Relaxed structures from a DFT study of the Σ9 (114)[1-10] symmetric tilt grain boundary in rock-salt ZrN

They can include metastable forms and reference structures, such as a clean host or a free molecule. Learned potentials proposed many of the starting structures, and made any amorphous part.

The cleaved cell (44 N and 44 Zr atoms, net moment 0.6 μB), relaxed in r2SCAN with forces of up to 0.12 eV/Å left:
88
Lattice="3.2427 0 0 0 13.7577 0 0 0 38.3131" pbc="T T F"
Zr 1.568 6.552 7.307
N 1.567 13.332 7.406
N 3.189 5.132 7.685
Zr 3.189 12.109 7.783
N 1.568 10.511 8.276
Zr 1.567 3.705 8.399
N 3.189 2.179 8.811
Zr 3.189 9.056 8.777
Zr 1.567 0.673 9.156
N 1.569 7.494 9.31
N 3.189 12.846 9.809
Zr 3.19 5.994 9.867
N 1.567 4.395 10.407
Zr 1.568 11.288 10.465
N 3.191 9.734 10.882
Zr 3.187 2.858 11.044
N 1.566 1.32 11.429
Zr 1.57 8.224 11.439
Zr 3.186 13.592 12.024
N 3.191 6.713 12.064
Zr 1.568 5.156 12.545
N 1.568 12.11 12.625
Zr 3.195 10.559 13.048
N 3.186 3.661 13.166
Zr 1.562 2.108 13.632
N 1.573 9.011 13.628
Zr 3.197 7.503 14.227
N 3.178 0.6 14.271
N 1.572 5.965 14.728
Zr 1.553 12.822 14.846
N 3.191 11.329 15.205
Zr 3.189 4.408 15.315
Zr 1.594 9.826 15.694
N 1.555 2.885 15.782
N 3.211 8.308 16.297
Zr 3.154 1.478 16.521
Zr 1.577 6.783 16.92
N 1.513 13.654 16.931
N 3.199 5.195 17.283
N 3.218 2.507 18.316
Zr 0.014 9.293 18.304
Zr 1.598 4.006 18.481
Zr 0.425 12.648 18.523
N 1.742 10.962 18.606
N 1.667 0.083 19.836
Zr 1.668 7.125 19.999
Zr 3.242 1.697 20.231
N 0.05 8.619 20.447
N 1.634 3.172 20.792
Zr 1.674 10.131 20.879
Zr 0.027 4.68 21.445
N 0.044 11.602 21.487
Zr 1.661 13.106 21.901
N 1.657 6.249 22.046
N 0.032 0.851 22.45
Zr 0.041 7.792 22.545
Zr 1.648 2.409 22.987
N 1.664 9.323 23.094
N 0.032 3.936 23.606
Zr 0.046 10.832 23.658
Zr 1.656 5.47 24.112
N 1.662 12.349 24.126
Zr 0.037 0.116 24.661
N 0.037 6.992 24.711
N 1.657 1.658 25.146
Zr 1.662 8.535 25.276
Zr 0.034 3.146 25.75
N 0.04 10.081 25.774
N 1.658 4.703 26.262
Zr 1.661 11.595 26.331
Zr 0.037 6.216 26.907
N 0.038 13.097 26.885
Zr 1.658 0.87 27.299
N 1.659 7.725 27.436
N 0.037 2.397 27.887
Zr 0.038 9.268 27.88
Zr 1.658 3.955 28.434
N 1.659 10.846 28.536
N 0.037 5.462 29.032
Zr 0.038 12.428 29.187
N 1.659 0.166 29.513
Zr 1.659 7.051 29.556
Zr 0.037 1.702 29.921
N 0.037 8.494 30.072
N 1.658 3.127 30.649
Zr 1.659 10.104 30.558
N 0.038 11.326 30.934
Zr 0.037 4.541 31.006
